Relaxed point defects in Nb3GaSi5 (C2)

Each is one defect in a periodic cell, named by the atoms that it adds and removes. Nearby atoms may have rearranged, and its site needn't be the most stable one. Unless it was free, the lattice is the bulk crystal's, which may come from another functional.

One Nb vacancy (Ga8Nb23Si40), relaxed in r2SCAN:
71
Lattice="-0.0205 8.3626 -6.639 -9.6201 0 6.6431 19.2402 16.7252 -13.2862" pbc="T T T"
Nb 18.06 22.961 -17.688
Si 15.658 20.22 -15.483
Si 13.131 21.526 -15.506
Si 13.256 24.373 -15.474
Nb 12.007 16.719 -13.271
Nb 16.825 16.73 -13.277
Ga 14.417 18.084 -13.281
Si 12.013 19.534 -13.281
Ga 12.02 22.262 -13.274
Nb 13.22 14.596 -11.056
Si 10.755 16.019 -11.089
Si 15.584 16.01 -11.094
Si 8.473 17.339 -11.075
Si 13.29 17.342 -11.063
Si 8.354 20.229 -11.103
Nb 8.426 14.629 -10.989
Nb 10.863 18.791 -11.022
Si 8.332 13.142 -8.861
Si 3.506 13.152 -8.852
Nb 5.962 14.601 -8.908
Nb 10.78 14.598 -8.88
Si 5.926 17.332 -8.858
Si 10.732 17.356 -8.852
Nb 3.542 18.784 -8.903
Nb 8.353 18.774 -8.93
Si 6.049 11.861 -8.83
Si 10.866 11.867 -8.823
Si 3.618 16.03 -8.823
Si 8.446 16.034 -8.818
Ga 7.199 13.9 -6.651
Ga 4.803 9.721 -6.644
Ga 9.62 9.725 -6.643
Si 2.414 11.131 -6.622
Si 7.207 11.171 -6.644
Nb 4.763 12.549 -6.637
Nb 9.62 12.558 -6.643
Ga 2.256 13.837 -6.639
Si 4.785 15.34 -6.646
Si 9.62 15.365 -6.643
Si 1.154 7.672 -4.464
Si 5.982 7.667 -4.459
Si -1.133 11.879 -4.527
Nb 3.638 6.239 -4.374
Si -1.133 8.994 -4.43
Si 3.674 8.969 -4.424
Nb 1.246 10.412 -4.352
Nb 6.058 10.422 -4.379
Si 3.562 11.857 -4.442
Si 1.116 13.136 -4.412
Si 6.089 13.164 -4.419
Nb 1.174 6.266 -2.294
Nb -6.102 10.415 -2.25
Nb -1.264 10.428 -2.26
Si -1.136 4.773 -2.227
Nb -3.62 6.233 -2.227
Si -1.155 7.656 -2.193
Si -3.691 8.979 -2.219
Si 1.127 8.976 -2.207
Si 1.113 3.517 -2.112
Ga 0 1.484 0
Si -2.434 2.769 -0.017
Nb -4.784 4.186 -0.002
Ga -2.277 5.474 0
Si -4.806 6.978 0.007
Si 0 7.021 0
Nb -7.225 8.368 -0.005
Nb -2.408 8.356 -0.011
Si -6.069 3.499 2.191
Si -8.352 4.779 2.222
Si -3.527 4.789 2.213
Nb -3.539 2.052 2.255

One Ga vacancy (Ga7Nb24Si40), relaxed in r2SCAN:
71
Lattice="-0.0205 8.3626 -6.639 -9.6201 0 6.6431 19.2402 16.7252 -13.2862" pbc="T T T"
Nb 18.071 22.944 -17.665
Si 15.669 20.205 -15.458
Si 13.143 21.509 -15.506
Si 13.229 24.398 -15.478
Nb 12.011 16.736 -13.281
Nb 16.843 16.755 -13.282
Ga 14.431 18.095 -13.287
Si 12.012 19.543 -13.291
Ga 12.008 22.275 -13.287
Si 10.786 16.043 -11.071
Si 15.611 16.035 -11.09
Si 8.475 17.337 -11.061
Si 13.292 17.334 -11.066
Si 8.382 20.198 -11.074
Nb 8.459 14.6 -11.02
Nb 13.276 14.597 -11.032
Nb 10.868 18.775 -11.037
Si 10.838 11.835 -8.851
Si 8.333 13.147 -8.866
Si 3.516 13.152 -8.859
Nb 5.953 14.594 -8.897
Nb 10.769 14.581 -8.903
Si 5.924 17.323 -8.862
Si 10.742 17.353 -8.853
Nb 3.531 18.771 -8.908
Nb 8.363 18.762 -8.886
Si 6.033 11.849 -8.83
Si 3.619 16.027 -8.832
Si 8.469 16.05 -8.802
Si 2.316 11.132 -6.661
Nb 2.377 8.392 -6.643
Nb 7.208 8.374 -6.644
Ga 4.789 9.733 -6.638
Ga 9.62 9.721 -6.643
Si 7.207 11.18 -6.634
Nb 4.794 12.555 -6.643
Nb 9.62 12.56 -6.643
Ga 2.388 13.901 -6.644
Ga 7.212 13.913 -6.638
Si 4.814 15.376 -6.638
Si 9.62 15.384 -6.643
Si 1.131 7.687 -4.48
Si -1.218 11.817 -4.458
Si 3.551 11.842 -4.467
Nb 3.647 6.231 -4.385
Si 5.981 7.665 -4.45
Si -1.142 8.991 -4.429
Si 3.675 8.96 -4.421
Nb 1.236 10.399 -4.396
Nb 6.069 10.409 -4.374
Si 1.266 13.148 -4.425
Si 6.077 13.147 -4.419
Nb 1.141 6.237 -2.262
Nb -6.078 10.421 -2.261
Si 1.198 3.455 -2.181
Si -1.286 4.786 -2.214
Nb -3.677 6.234 -2.25
Si -1.186 7.68 -2.211
Si -3.692 8.972 -2.217
Si 1.124 8.975 -2.222
Nb -1.268 10.412 -2.245
Si -2.336 2.769 0.022
Nb -4.814 4.193 0.004
Nb 0 4.204 0
Ga -2.409 5.539 0.005
Si -4.835 7.014 -0.001
Si 0 7 0
Si -6.053 3.486 2.191
Si -8.354 4.784 2.227
Si -3.537 4.79 2.22
Nb -3.563 2.058 2.265

One Si vacancy (Ga8Nb24Si39), relaxed in r2SCAN:
71
Lattice="-0.0205 8.3626 -6.639 -9.6201 0 6.6431 19.2402 16.7252 -13.2862" pbc="T T T"
Nb 18.067 22.941 -17.674
Si 13.113 21.491 -15.558
Si 15.663 20.19 -15.476
Si 13.252 24.385 -15.48
Ga 14.427 18.063 -13.28
Si 11.999 19.51 -13.297
Nb 9.591 20.872 -13.264
Nb 14.406 20.878 -13.303
Ga 12 22.235 -13.295
Si 10.781 15.905 -11.123
Si 15.593 16.019 -11.101
Si 8.471 17.317 -11.061
Si 13.284 17.317 -11.06
Si 8.359 20.185 -11.083
Nb 8.374 14.614 -11.029
Nb 13.313 14.61 -11.035
Nb 10.851 18.748 -11.033
Si 3.526 13.142 -8.868
Si 8.391 13.138 -8.889
Nb 5.971 14.587 -8.915
Nb 10.803 14.555 -8.93
Si 5.938 17.319 -8.867
Si 10.757 17.288 -8.885
Nb 3.554 18.751 -8.902
Nb 8.389 18.77 -8.887
Si 6.03 11.838 -8.831
Si 10.836 11.801 -8.801
Si 3.621 16.006 -8.839
Si 8.457 16.013 -8.837
Ga 7.215 13.868 -6.657
Si 4.811 15.344 -6.66
Si 9.631 15.303 -6.666
Ga -0.014 9.67 -6.639
Ga 4.794 9.697 -6.64
Ga 9.615 9.689 -6.642
Si 7.214 11.148 -6.636
Si 2.369 11.172 -6.601
Nb 4.787 12.536 -6.622
Ga 2.391 13.896 -6.643
Si -0.014 15.284 -6.621
Nb 2.39 16.707 -6.64
Nb 7.215 16.695 -6.65
Si 1.146 7.666 -4.451
Si 5.963 7.657 -4.456
Nb 3.635 6.218 -4.394
Si -1.151 8.961 -4.422
Si 3.656 8.951 -4.426
Nb 1.215 10.383 -4.377
Nb 6.039 10.406 -4.387
Si 3.599 11.807 -4.438
Si -1.168 11.875 -4.429
Si 6.092 13.133 -4.417
Nb -3.669 6.216 -2.265
Nb 1.158 6.215 -2.265
Nb -1.263 10.393 -2.257
Si 1.239 3.463 -2.197
Si -1.265 4.779 -2.219
Si -1.17 7.645 -2.189
Si 1.136 8.949 -2.217
Si -3.684 8.953 -2.218
Nb -6.07 10.407 -2.244
Si -2.401 2.795 0.012
Nb -0.004 4.129 -0.024
Ga -2.421 5.509 -0.006
Si -4.828 6.959 -0.007
Nb -7.232 8.33 -0.008
Nb -2.413 8.334 0.004
Si -6.054 3.466 2.194
Si -8.356 4.759 2.225
Si -3.544 4.761 2.21
Nb -3.56 2.042 2.263
